Relaxed structures from a DFT study of the etch step (*Si)(*SiH)2Si(OH) + H2O(g) + H2O(g) → (*SiH)2Si(OH)2 + *SiH + H2O(g) (H2O breaking the Si-Si back bond, with a second H2O as the proton's relay) on Si(110), with one H on each top Si atom

They can include metastable forms, forms that only their symmetry keeps from distorting, and reference structures, such as a clean host or a free molecule. Many lattices were held, and may come from another functional. Learned potentials proposed many of the starting structures, and made any amorphous part.

A slab (24 H, 1 O and 60 Si atoms), relaxed in r2SCAN+rVV10 with the first 24 atoms held:
85
Lattice="11.531 0 0 0 10.8715 0 0 0 25" pbc="T T F"
H 0 0.874 6
H 3.844 0.874 6
H 7.687 0.874 6
H 1.922 3.203 6
H 5.766 3.203 6
H 9.609 3.203 6
H 0 6.309 6
H 3.844 6.309 6
H 7.687 6.309 6
H 1.922 8.639 6
H 5.766 8.639 6
H 9.609 8.639 6
Si 0 0 7.214
Si 3.844 0 7.214
Si 7.687 0 7.214
Si 1.922 4.077 7.214
Si 5.766 4.077 7.214
Si 9.609 4.077 7.214
Si 0 5.436 7.214
Si 3.844 5.436 7.214
Si 7.687 5.436 7.214
Si 1.922 9.513 7.214
Si 5.766 9.513 7.214
Si 9.609 9.513 7.214
Si 3.843 1.36 9.126
Si 7.688 1.359 9.127
Si 11.529 1.359 9.127
Si 1.921 2.716 9.127
Si 5.765 2.716 9.124
Si 9.609 2.718 9.128
Si -0.001 6.795 9.127
Si 3.843 6.797 9.125
Si 7.687 6.796 9.126
Si 1.921 8.154 9.127
Si 5.765 8.154 9.126
Si 9.609 8.153 9.127
Si 7.688 0.001 11.046
Si 1.92 4.077 11.043
Si 5.764 4.082 11.036
Si 9.608 4.077 11.046
Si -0.001 5.435 11.044
Si 3.841 5.437 11.04
Si 7.686 5.436 11.043
Si 1.92 9.513 11.044
Si 5.767 9.514 11.044
Si 9.607 9.509 11.047
Si 3.843 10.87 11.042
Si 11.528 10.87 11.045
Si 3.847 1.368 12.952
Si 7.684 1.362 12.964
Si 11.529 1.36 12.961
Si 1.92 2.719 12.961
Si 5.768 2.73 12.957
Si 9.607 2.719 12.966
Si -0.001 6.791 12.965
Si 3.843 6.796 12.957
Si 7.68 6.786 12.967
Si 9.606 8.145 12.964
Si 1.92 8.153 12.962
Si 5.764 8.152 12.96
Si 1.923 4.09 14.867
Si 5.764 4.072 14.893
Si 9.607 4.081 14.879
Si 3.846 5.431 14.867
Si 7.682 5.42 14.884
Si 11.528 5.423 14.875
Si 1.918 9.523 14.87
Si 5.771 9.521 14.869
Si 9.608 9.516 14.868
Si 3.846 10.858 14.852
Si 7.691 10.863 14.872
Si 11.527 10.863 14.868
H 3.844 0.863 16.072
H 7.695 0.856 16.089
H 11.525 0.861 16.083
H 1.93 3.213 16.079
H 9.616 3.205 16.089
H 0.003 6.298 16.086
H 3.833 6.307 16.079
H 7.69 6.305 16.089
H 9.611 8.648 16.084
H 1.929 8.656 16.087
H 5.757 8.652 16.085
H 5.167 2.437 16.345
O 5.832 3.13 16.261

A slab (24 H, 1 O and 60 Si atoms), relaxed in r2SCAN+rVV10 with the first 24 atoms held:
85
Lattice="11.531 0 0 0 10.8715 0 0 0 25" pbc="T T F"
H 0 0.874 6
H 3.844 0.874 6
H 7.687 0.874 6
H 1.922 3.203 6
H 5.766 3.203 6
H 9.609 3.203 6
H 0 6.309 6
H 3.844 6.309 6
H 7.687 6.309 6
H 1.922 8.639 6
H 5.766 8.639 6
H 9.609 8.639 6
Si 0 0 7.214
Si 3.844 0 7.214
Si 7.687 0 7.214
Si 1.922 4.077 7.214
Si 5.766 4.077 7.214
Si 9.609 4.077 7.214
Si 0 5.436 7.214
Si 3.844 5.436 7.214
Si 7.687 5.436 7.214
Si 1.922 9.513 7.214
Si 5.766 9.513 7.214
Si 9.609 9.513 7.214
Si -0.001 1.36 9.126
Si 3.843 1.36 9.127
Si 7.687 1.36 9.127
Si 1.922 2.717 9.127
Si 5.765 2.717 9.126
Si 9.608 2.717 9.127
Si 0 6.795 9.126
Si 3.843 6.796 9.125
Si 7.687 6.796 9.125
Si 1.921 8.154 9.126
Si 5.765 8.154 9.126
Si 9.609 8.153 9.126
Si -0.001 0.001 11.043
Si 3.842 0.001 11.045
Si 7.687 0.001 11.045
Si 1.921 4.076 11.045
Si 5.764 4.08 11.042
Si 9.608 4.076 11.044
Si -0.001 5.432 11.042
Si 3.842 5.436 11.041
Si 7.687 5.435 11.041
Si 1.92 9.514 11.042
Si 5.765 9.516 11.042
Si 9.609 9.515 11.042
Si -0.001 1.359 12.963
Si 3.841 1.357 12.967
Si 7.687 1.358 12.967
Si 1.921 2.717 12.964
Si 5.764 2.716 12.957
Si 9.607 2.717 12.963
Si 3.845 6.802 12.953
Si 7.684 6.802 12.953
Si 11.53 6.791 12.957
Si 1.917 8.152 12.957
Si 5.764 8.161 12.961
Si 9.611 8.152 12.955
Si 1.923 4.089 14.869
Si 5.764 4.077 14.868
Si 9.606 4.089 14.868
Si -0.001 5.427 14.868
Si 3.844 5.433 14.86
Si 7.684 5.432 14.859
Si 1.919 9.515 14.865
Si 5.764 9.525 14.874
Si 9.607 9.515 14.863
Si 3.837 10.86 14.876
Si 7.69 10.86 14.875
Si 11.529 10.856 14.866
H 3.818 0.853 16.092
H 7.71 0.852 16.092
H 11.528 0.854 16.082
H 1.925 3.221 16.085
H 9.603 3.221 16.085
H 3.843 6.304 16.077
H 7.684 6.303 16.077
H 11.53 6.301 16.08
H 1.913 8.64 16.077
H 5.765 8.643 16.081
H 9.613 8.64 16.075
O 5.76 3.024 16.16
H 5.804 3.413 17.039

A slab (28 H, 3 O and 60 Si atoms), relaxed in r2SCAN+rVV10 with the first 24 atoms held:
91
Lattice="11.531 0 0 0 10.8715 0 0 0 27.5" pbc="T T F"
H 0 0.874 6
H 3.844 0.874 6
H 7.687 0.874 6
H 1.922 3.203 6
H 5.766 3.203 6
H 9.609 3.203 6
H 0 6.309 6
H 3.844 6.309 6
H 7.687 6.309 6
H 1.922 8.639 6
H 5.766 8.639 6
H 9.609 8.639 6
Si 0 0 7.214
Si 3.844 0 7.214
Si 7.687 0 7.214
Si 1.922 4.077 7.214
Si 5.766 4.077 7.214
Si 9.609 4.077 7.214
Si 0 5.436 7.214
Si 3.844 5.436 7.214
Si 7.687 5.436 7.214
Si 1.922 9.513 7.214
Si 5.766 9.513 7.214
Si 9.609 9.513 7.214
Si 3.843 1.358 9.126
Si 7.688 1.358 9.128
Si 11.529 1.358 9.128
Si 1.921 2.715 9.126
Si 5.765 2.715 9.122
Si 9.609 2.717 9.125
Si 0 6.796 9.126
Si 3.843 6.798 9.124
Si 7.688 6.797 9.126
Si 1.92 8.154 9.127
Si 5.767 8.154 9.126
Si 9.61 8.154 9.127
Si 7.691 0 11.048
Si 11.527 0 11.048
Si 1.92 4.078 11.041
Si 5.765 4.084 11.031
Si 9.609 4.078 11.038
Si -0.001 5.437 11.043
Si 3.841 5.437 11.038
Si 7.689 5.436 11.041
Si 1.917 9.512 11.046
Si 5.77 9.512 11.046
Si 9.608 9.506 11.049
Si 3.843 10.866 11.041
Si 3.844 1.37 12.947
Si 5.769 2.724 12.947
Si 7.696 1.369 12.962
Si 11.524 1.368 12.961
Si 1.918 2.723 12.961
Si 9.61 2.741 12.966
Si 0.001 6.777 12.974
Si 3.842 6.797 12.955
Si 7.683 6.774 12.974
Si 1.916 8.15 12.962
Si 5.769 8.147 12.961
Si 9.609 8.135 12.964
Si 3.846 10.859 14.843
Si 1.92 4.088 14.872
Si 5.763 4.082 14.865
Si 9.616 4.08 14.901
Si 3.842 5.431 14.863
Si 7.689 5.417 14.903
Si 11.53 5.427 14.901
Si 1.917 9.525 14.868
Si 5.772 9.523 14.864
Si 9.614 9.509 14.867
Si 7.698 10.858 14.862
Si 11.527 10.866 14.866
H 9.624 3.131 16.048
H 7.704 0.846 16.086
H 3.846 0.863 16.066
H 11.524 0.857 16.087
H 1.943 3.205 16.079
H 0.029 6.326 16.089
H 3.849 6.302 16.078
H 7.651 6.315 16.094
H 9.613 8.641 16.084
H 1.934 8.664 16.089
H 5.757 8.665 16.087
O 5.795 3.108 16.238
H 5.092 2.45 16.307
H 7.045 3.064 17.58
O 9.668 5.041 17.918
H 8.966 4.387 18.109
H 8.189 2.22 18.156
O 7.731 3.058 18.274
H 9.679 5.624 18.682

A slab (28 H, 3 O and 60 Si atoms), relaxed in r2SCAN+rVV10 with the first 24 atoms held:
91
Lattice="11.531 0 0 0 10.8715 0 0 0 27.5" pbc="T T F"
H 0 0.874 6
H 3.844 0.874 6
H 7.687 0.874 6
H 1.922 3.203 6
H 5.766 3.203 6
H 9.609 3.203 6
H 0 6.309 6
H 3.844 6.309 6
H 7.687 6.309 6
H 1.922 8.639 6
H 5.766 8.639 6
H 9.609 8.639 6
Si 0 0 7.214
Si 3.844 0 7.214
Si 7.687 0 7.214
Si 1.922 4.077 7.214
Si 5.766 4.077 7.214
Si 9.609 4.077 7.214
Si 0 5.436 7.214
Si 3.844 5.436 7.214
Si 7.687 5.436 7.214
Si 1.922 9.513 7.214
Si 5.766 9.513 7.214
Si 9.609 9.513 7.214
Si 3.85 1.359 9.129
Si 7.682 1.361 9.127
Si 11.529 1.361 9.122
Si 1.925 2.709 9.12
Si 5.766 2.724 9.145
Si 9.606 2.714 9.124
Si 0.001 6.798 9.126
Si 3.845 6.798 9.116
Si 7.686 6.794 9.125
Si 1.925 8.158 9.128
Si 5.766 8.155 9.124
Si 9.605 8.155 9.125
Si 11.527 -0.001 11.035
Si 1.928 4.065 11.034
Si 9.605 4.07 11.042
Si 0.005 5.416 11.028
Si 3.85 5.421 11.013
Si 7.68 5.423 11.032
Si 1.928 9.532 11.039
Si 5.764 9.52 11.039
Si 9.601 9.52 11.04
Si 3.856 0.024 11.066
Si 7.677 0.015 11.055
Si 5.767 4.063 11.091
Si -0.001 1.361 12.947
Si 0.01 6.77 12.94
Si 3.834 6.79 12.905
Si 7.68 6.768 12.95
Si 1.918 8.146 12.932
Si 5.762 8.13 12.933
Si 9.615 8.109 12.919
Si 3.897 1.416 12.978
Si 7.639 1.405 12.965
Si 1.928 2.707 12.954
Si 9.602 2.71 12.962
Si 5.763 2.874 13.142
Si 1.92 4.085 14.845
Si 3.802 5.47 14.824
Si 1.93 9.503 14.843
Si 5.764 9.489 14.846
Si 9.665 9.457 14.822
Si 3.847 10.848 14.837
Si 7.734 10.761 14.78
Si 0.014 10.851 14.842
Si 9.607 4.09 14.859
Si 0.001 5.417 14.858
Si 7.723 5.478 14.91
Si 5.766 4.256 15.346
H 6.744 1.926 15.598
O 6.177 2.582 16.04
H 3.595 6.433 15.964
H 7.941 6.449 16.031
H 7.8 0.68 16.063
H 3.818 0.799 16.094
H 11.516 0.823 16.076
H 1.942 3.227 16.072
H 9.611 3.214 16.075
H 0.004 6.295 16.068
H 1.93 8.65 16.071
H 5.77 8.633 16.075
H 9.641 8.621 16.059
H 5.978 2.303 16.987
O 5.518 4.532 17.023
H 5.065 5.36 17.201
H 4.805 0.865 17.897
O 5.478 1.454 18.265
H 6.119 0.881 18.7

A slab (28 H, 3 O and 60 Si atoms), relaxed in r2SCAN+rVV10 with the first 24 atoms held:
91
Lattice="11.531 0 0 0 10.8715 0 0 0 27.5" pbc="T T F"
H 0 0.874 6
H 3.844 0.874 6
H 7.687 0.874 6
H 1.922 3.203 6
H 5.766 3.203 6
H 9.609 3.203 6
H 0 6.309 6
H 3.844 6.309 6
H 7.687 6.309 6
H 1.922 8.639 6
H 5.766 8.639 6
H 9.609 8.639 6
Si 0 0 7.214
Si 3.844 0 7.214
Si 7.687 0 7.214
Si 1.922 4.077 7.214
Si 5.766 4.077 7.214
Si 9.609 4.077 7.214
Si 0 5.436 7.214
Si 3.844 5.436 7.214
Si 7.687 5.436 7.214
Si 1.922 9.513 7.214
Si 5.766 9.513 7.214
Si 9.609 9.513 7.214
Si 0 1.368 9.119
Si 3.853 1.361 9.121
Si 7.678 1.362 9.121
Si 1.929 2.715 9.123
Si 9.603 2.715 9.123
Si 0 6.8 9.124
Si 3.848 6.79 9.129
Si 7.683 6.79 9.129
Si 5.765 8.15 9.121
Si 1.927 8.153 9.126
Si 9.604 8.153 9.126
Si 5.765 2.732 9.152
Si 0 0.004 11.03
Si 3.853 0.02 11.049
Si 7.678 0.021 11.049
Si 1.931 4.081 11.036
Si 9.6 4.081 11.035
Si 0 5.42 11.025
Si 3.873 5.412 11.033
Si 7.658 5.412 11.034
Si 1.927 9.528 11.035
Si 5.766 9.526 11.026
Si 9.605 9.528 11.035
Si 5.766 4.015 11.138
Si 0 1.382 12.933
Si 3.939 1.443 12.927
Si 7.591 1.444 12.926
Si 1.95 2.702 12.937
Si 9.581 2.701 12.936
Si 0.001 6.761 12.948
Si 3.849 6.794 12.93
Si 7.684 6.794 12.931
Si 1.913 8.133 12.925
Si 9.62 8.131 12.925
Si 5.766 8.156 12.939
Si 5.765 2.928 13.258
Si 3.8 10.847 14.749
Si 7.731 10.845 14.745
Si 0 0.007 14.824
Si 1.944 4.051 14.848
Si 9.588 4.051 14.847
Si 1.892 9.504 14.822
Si 9.639 9.502 14.821
Si 5.765 9.556 14.83
Si 0.001 5.378 14.854
Si 3.689 5.617 14.95
Si 7.843 5.617 14.952
H 8.372 6.649 15.909
H 3.162 6.651 15.906
H 3.693 0.804 16.017
H 7.843 0.804 16.01
Si 5.765 5.216 15.961
H -0.001 0.843 16.064
H 1.96 3.196 16.077
H 9.572 3.195 16.076
H -0.001 6.244 16.073
H 1.908 8.702 16.081
H 5.769 8.731 16.086
H 9.621 8.701 16.081
H 4.978 1.106 16.695
H 6.561 1.1 16.689
H 5.775 2.65 17.018
O 5.77 3.842 17.03
H 5.72 7.168 17.128
O 5.772 1.468 17.165
O 5.762 6.222 17.303
H 5.762 4.187 17.935

A slab (28 H, 3 O and 60 Si atoms), relaxed in r2SCAN+rVV10 with the first 24 atoms held:
91
Lattice="11.531 0 0 0 10.8715 0 0 0 27.5" pbc="T T F"
H 0 0.874 6
H 3.844 0.874 6
H 7.687 0.874 6
H 1.922 3.203 6
H 5.766 3.203 6
H 9.609 3.203 6
H 0 6.309 6
H 3.844 6.309 6
H 7.687 6.309 6
H 1.922 8.639 6
H 5.766 8.639 6
H 9.609 8.639 6
Si 0 0 7.214
Si 3.844 0 7.214
Si 7.687 0 7.214
Si 1.922 4.077 7.214
Si 5.766 4.077 7.214
Si 9.609 4.077 7.214
Si 0 5.436 7.214
Si 3.844 5.436 7.214
Si 7.687 5.436 7.214
Si 1.922 9.513 7.214
Si 5.766 9.513 7.214
Si 9.609 9.513 7.214
Si 0.001 1.359 9.129
Si 3.839 1.356 9.126
Si 7.691 1.357 9.126
Si 1.921 2.719 9.13
Si 5.765 2.704 9.098
Si 9.61 2.718 9.128
Si 0 6.794 9.127
Si 3.84 6.798 9.132
Si 7.689 6.799 9.129
Si 1.918 8.156 9.129
Si 5.764 8.152 9.125
Si 9.612 8.156 9.128
Si 1.924 4.081 11.048
Si 5.764 4.075 10.983
Si 9.606 4.082 11.044
Si 0 5.437 11.048
Si 7.682 5.433 11.045
Si 5.763 9.513 11.042
Si 9.613 9.511 11.049
Si 3.839 10.868 11.045
Si 7.689 10.866 11.043
Si 0.001 0.007 11.054
Si 3.847 5.435 11.052
Si 1.918 9.509 11.052
Si 5.763 2.69 12.855
Si 0 1.387 12.965
Si 3.838 1.355 12.964
Si 7.689 1.356 12.96
Si 1.934 2.733 12.972
Si 9.596 2.728 12.965
Si 0.001 6.789 12.972
Si 3.859 6.781 12.986
Si 7.673 6.782 12.974
Si 1.928 8.143 12.969
Si 9.603 8.142 12.964
Si 5.766 8.156 12.962
H 5.766 3.664 13.979
Si 3.839 -0.001 14.882
Si 11.526 0.007 14.857
Si 1.945 4.083 14.893
Si 9.582 4.095 14.875
Si 0.002 5.405 14.872
Si 1.913 9.533 14.865
Si 5.761 9.528 14.867
Si 9.611 9.531 14.86
Si 7.685 10.867 14.874
Si 3.747 5.593 15.023
Si 7.761 5.585 15.002
Si 5.75 4.834 16.047
H 3.281 6.642 15.989
H 8.235 6.634 15.967
H 3.838 0.869 16.094
H 7.692 0.867 16.088
H 11.516 0.862 16.085
H 1.921 3.202 16.099
H 9.613 3.209 16.085
H 11.526 6.278 16.086
H 5.766 8.643 16.079
H 1.881 8.692 16.098
H 9.634 8.691 16.095
O 5.659 3.231 16.352
H 6.295 2.952 17.046
O 5.859 5.521 17.568
H 5.981 6.475 17.598
H 8.415 3.289 18.066
O 7.506 3.223 18.379
H 7.206 4.137 18.501

A slab (28 H, 3 O and 60 Si atoms), relaxed in r2SCAN+rVV10 with the first 24 atoms held:
91
Lattice="11.531 0 0 0 10.8715 0 0 0 27.5" pbc="T T F"
H 0 0.874 6
H 3.844 0.874 6
H 7.687 0.874 6
H 1.922 3.203 6
H 5.766 3.203 6
H 9.609 3.203 6
H 0 6.309 6
H 3.844 6.309 6
H 7.687 6.309 6
H 1.922 8.639 6
H 5.766 8.639 6
H 9.609 8.639 6
Si 0 0 7.214
Si 3.844 0 7.214
Si 7.687 0 7.214
Si 1.922 4.077 7.214
Si 5.766 4.077 7.214
Si 9.609 4.077 7.214
Si 0 5.436 7.214
Si 3.844 5.436 7.214
Si 7.687 5.436 7.214
Si 1.922 9.513 7.214
Si 5.766 9.513 7.214
Si 9.609 9.513 7.214
Si 0.001 1.361 9.125
Si 3.844 1.362 9.122
Si 7.686 1.36 9.125
Si 1.923 2.719 9.126
Si 5.766 2.72 9.131
Si 9.608 2.717 9.126
Si 0 6.795 9.124
Si 3.845 6.795 9.127
Si 7.686 6.796 9.124
Si 1.922 8.152 9.125
Si 5.765 8.154 9.127
Si 9.609 8.152 9.124
Si 0.002 0 11.042
Si 3.844 -0.001 11.033
Si 1.922 4.079 11.043
Si 9.605 4.079 11.042
Si 3.846 5.437 11.048
Si 7.683 5.439 11.042
Si 11.53 5.432 11.038
Si 1.923 9.51 11.043
Si 5.764 9.513 11.047
Si 9.611 9.515 11.038
Si 7.687 10.87 11.04
Si 5.764 4.078 11.055
Si 3.841 1.359 12.945
Si 7.682 6.813 12.949
Si 9.614 8.151 12.95
Si 7.687 1.355 12.958
Si 11.53 1.361 12.959
Si 1.921 2.718 12.958
Si 5.766 2.716 12.981
Si 9.606 2.717 12.957
Si 0 6.789 12.954
Si 3.853 6.79 12.971
Si 1.923 8.141 12.956
Si 5.761 8.174 12.982
Si 1.923 4.083 14.868
Si 5.789 4.076 14.911
Si 9.603 4.097 14.856
Si 0.002 5.425 14.865
Si 3.853 5.415 14.882
Si 7.687 5.45 14.852
Si 1.914 9.511 14.857
Si 5.757 9.549 14.9
Si 9.608 9.51 14.859
Si 3.819 10.868 14.851
Si 7.698 10.864 14.868
Si 11.526 10.855 14.861
H 3.741 0.902 16.034
H 11.528 0.849 16.08
H 7.758 0.877 16.068
H 1.91 3.208 16.081
H 9.602 3.226 16.075
H 3.836 6.292 16.094
H 7.697 6.314 16.072
H 11.529 6.299 16.078
H 1.921 8.649 16.079
H 9.614 8.64 16.075
H 5.75 8.67 16.107
O 5.98 3.246 16.332
H 5.546 2.408 16.598
H 7.342 3.076 17.657
O 5.626 0.974 17.763
H 8.615 2.365 18.138
H 6.418 1.358 18.198
O 7.723 2.598 18.416
H 4.958 0.9 18.451

A slab (28 H, 3 O and 60 Si atoms), relaxed in r2SCAN+rVV10 with the first 24 atoms held:
91
Lattice="11.531 0 0 0 10.8715 0 0 0 27.5" pbc="T T F"
H 0 0.874 6
H 3.844 0.874 6
H 7.687 0.874 6
H 1.922 3.203 6
H 5.766 3.203 6
H 9.609 3.203 6
H 0 6.309 6
H 3.844 6.309 6
H 7.687 6.309 6
H 1.922 8.639 6
H 5.766 8.639 6
H 9.609 8.639 6
Si 0 0 7.214
Si 3.844 0 7.214
Si 7.687 0 7.214
Si 1.922 4.077 7.214
Si 5.766 4.077 7.214
Si 9.609 4.077 7.214
Si 0 5.436 7.214
Si 3.844 5.436 7.214
Si 7.687 5.436 7.214
Si 1.922 9.513 7.214
Si 5.766 9.513 7.214
Si 9.609 9.513 7.214
Si 0.001 1.361 9.125
Si 3.844 1.362 9.121
Si 7.686 1.36 9.126
Si 1.923 2.719 9.126
Si 5.766 2.72 9.131
Si 9.608 2.717 9.126
Si 0 6.795 9.124
Si 3.845 6.795 9.127
Si 7.686 6.796 9.124
Si 1.922 8.152 9.125
Si 5.765 8.154 9.127
Si 9.609 8.152 9.124
Si 0.002 0 11.042
Si 1.922 4.08 11.043
Si 9.606 4.078 11.042
Si 3.846 5.437 11.047
Si 7.684 5.439 11.042
Si 11.529 5.433 11.039
Si 1.923 9.51 11.042
Si 5.765 9.514 11.046
Si 9.612 9.515 11.038
Si 3.844 10.87 11.032
Si 7.688 10.87 11.041
Si 5.765 4.078 11.055
Si 3.841 1.359 12.944
Si 7.684 6.814 12.947
Si 7.689 1.353 12.961
Si 11.529 1.36 12.959
Si 1.921 2.717 12.957
Si 5.768 2.713 12.979
Si 9.606 2.717 12.958
Si -0.001 6.789 12.955
Si 3.854 6.792 12.968
Si 1.923 8.141 12.954
Si 5.761 8.173 12.979
Si 9.615 8.154 12.952
Si 7.693 5.446 14.847
Si 3.819 10.864 14.847
Si 1.924 4.084 14.867
Si 5.792 4.078 14.904
Si 9.606 4.089 14.864
Si 0.001 5.422 14.865
Si 3.855 5.414 14.877
Si 1.911 9.511 14.855
Si 5.759 9.548 14.896
Si 9.607 9.513 14.862
Si 7.697 10.867 14.877
Si 11.526 10.857 14.863
H 3.743 0.899 16.03
H 0.001 0.851 16.081
H 7.751 0.879 16.077
H 1.915 3.21 16.081
H 9.594 3.223 16.083
H 0.001 6.297 16.078
H 3.841 6.289 16.091
H 7.694 6.31 16.07
H 1.921 8.648 16.076
H 9.617 8.638 16.074
H 5.747 8.669 16.104
O 5.977 3.248 16.331
H 5.526 2.419 16.59
H 7.304 3.076 17.636
O 5.583 0.996 17.803
H 6.324 1.4 18.298
H 4.866 0.889 18.436
O 7.715 2.609 18.388
H 7.888 3.284 19.05

A slab (28 H, 3 O and 60 Si atoms), relaxed in r2SCAN+rVV10 with the first 24 atoms held:
91
Lattice="11.531 0 0 0 10.8715 0 0 0 27.5" pbc="T T F"
H 0 0.874 6
H 3.844 0.874 6
H 7.687 0.874 6
H 1.922 3.203 6
H 5.766 3.203 6
H 9.609 3.203 6
H 0 6.309 6
H 3.844 6.309 6
H 7.687 6.309 6
H 1.922 8.639 6
H 5.766 8.639 6
H 9.609 8.639 6
Si 0 0 7.214
Si 3.844 0 7.214
Si 7.687 0 7.214
Si 1.922 4.077 7.214
Si 5.766 4.077 7.214
Si 9.609 4.077 7.214
Si 0 5.436 7.214
Si 3.844 5.436 7.214
Si 7.687 5.436 7.214
Si 1.922 9.513 7.214
Si 5.766 9.513 7.214
Si 9.609 9.513 7.214
Si 3.843 1.358 9.126
Si 7.689 1.358 9.128
Si 11.53 1.358 9.127
Si 1.921 2.716 9.127
Si 5.766 2.715 9.123
Si 9.609 2.717 9.124
Si 0.001 6.796 9.126
Si 3.843 6.798 9.124
Si 7.688 6.797 9.125
Si 1.921 8.155 9.126
Si 5.766 8.154 9.126
Si 9.61 8.154 9.127
Si 7.691 0 11.048
Si 11.528 0 11.048
Si 1.92 4.078 11.042
Si 5.765 4.084 11.032
Si 9.61 4.079 11.036
Si 0 5.437 11.043
Si 3.841 5.438 11.039
Si 7.689 5.436 11.04
Si 1.918 9.513 11.045
Si 5.77 9.512 11.046
Si 9.609 9.506 11.05
Si 3.844 10.866 11.041
Si 3.845 1.371 12.947
Si 5.77 2.726 12.948
Si 7.696 1.371 12.961
Si 11.525 1.368 12.961
Si 1.919 2.723 12.962
Si 9.611 2.742 12.964
Si 0.001 6.777 12.975
Si 3.843 6.798 12.955
Si 7.684 6.774 12.972
Si 1.917 8.15 12.961
Si 5.77 8.146 12.962
Si 9.609 8.136 12.964
Si 3.847 10.861 14.843
Si 1.921 4.089 14.873
Si 5.761 4.086 14.866
Si 9.616 4.077 14.903
Si 3.841 5.433 14.863
Si 7.69 5.417 14.902
Si 11.529 5.426 14.903
Si 1.92 9.526 14.866
Si 5.772 9.524 14.864
Si 9.614 9.511 14.867
Si 7.698 10.86 14.861
Si 11.528 10.866 14.867
H 9.623 3.113 16.036
H 7.698 0.844 16.089
H 3.848 0.864 16.067
H 11.524 0.857 16.088
H 1.946 3.207 16.082
H 0.027 6.328 16.089
H 3.847 6.304 16.079
H 7.654 6.316 16.092
H 9.611 8.648 16.088
H 1.942 8.665 16.087
H 5.755 8.666 16.087
O 5.794 3.116 16.241
H 5.092 2.457 16.312
H 7.044 3.076 17.584
O 9.694 4.992 17.881
H 8.976 4.361 18.093
H 8.183 2.222 18.15
O 7.729 3.06 18.278
H 9.602 5.702 18.523

A slab (28 H, 3 O and 60 Si atoms), relaxed in r2SCAN+rVV10 with the first 24 atoms held:
91
Lattice="11.531 0 0 0 10.8715 0 0 0 27.5" pbc="T T F"
H 0 0.874 6
H 3.844 0.874 6
H 7.687 0.874 6
H 1.922 3.203 6
H 5.766 3.203 6
H 9.609 3.203 6
H 0 6.309 6
H 3.844 6.309 6
H 7.687 6.309 6
H 1.922 8.639 6
H 5.766 8.639 6
H 9.609 8.639 6
Si 0 0 7.214
Si 3.844 0 7.214
Si 7.687 0 7.214
Si 1.922 4.077 7.214
Si 5.766 4.077 7.214
Si 9.609 4.077 7.214
Si 0 5.436 7.214
Si 3.844 5.436 7.214
Si 7.687 5.436 7.214
Si 1.922 9.513 7.214
Si 5.766 9.513 7.214
Si 9.609 9.513 7.214
Si 0.002 1.358 9.127
Si 3.843 1.358 9.128
Si 7.688 1.358 9.125
Si 1.922 2.717 9.124
Si 5.766 2.715 9.122
Si 9.61 2.716 9.126
Si 0 6.796 9.126
Si 3.843 6.798 9.125
Si 7.688 6.799 9.124
Si 1.921 8.154 9.127
Si 5.764 8.155 9.126
Si 9.611 8.155 9.126
Si 0.004 0 11.047
Si 3.841 0 11.049
Si 1.921 4.079 11.037
Si 5.765 4.084 11.032
Si 9.611 4.078 11.04
Si 0 5.436 11.043
Si 3.842 5.436 11.04
Si 7.689 5.437 11.038
Si 1.923 9.507 11.049
Si 5.762 9.512 11.046
Si 9.613 9.513 11.045
Si 7.688 10.867 11.041
Si 7.687 1.373 12.945
Si 5.76 2.726 12.949
Si 0.007 1.368 12.96
Si 3.835 1.37 12.962
Si 1.921 2.742 12.964
Si 9.613 2.724 12.961
Si 0 6.777 12.974
Si 3.848 6.774 12.972
Si 7.689 6.798 12.954
Si 1.923 8.135 12.962
Si 5.762 8.147 12.961
Si 9.616 8.15 12.961
Si 7.686 10.863 14.842
Si 1.914 4.077 14.903
Si 5.769 4.085 14.868
Si 9.612 4.089 14.872
Si 0.002 5.428 14.902
Si 3.839 5.416 14.902
Si 7.69 5.433 14.862
Si 1.918 9.508 14.865
Si 5.762 9.525 14.862
Si 9.612 9.527 14.866
Si 0.005 10.865 14.865
Si 3.833 10.858 14.862
H 1.906 3.114 16.038
H 3.828 0.843 16.089
H 0.012 0.856 16.086
H 7.684 0.867 16.066
H 9.589 3.206 16.079
H 3.872 6.317 16.091
H 7.686 6.303 16.078
H 11.503 6.329 16.088
H 1.918 8.643 16.084
H 5.788 8.667 16.084
H 9.59 8.667 16.087
O 5.736 3.114 16.242
H 6.441 2.457 16.314
H 4.5 3.092 17.586
O 1.829 5.002 17.883
H 2.558 4.381 18.082
H 3.367 2.257 18.196
O 3.82 3.101 18.286
H 1.948 5.73 18.499
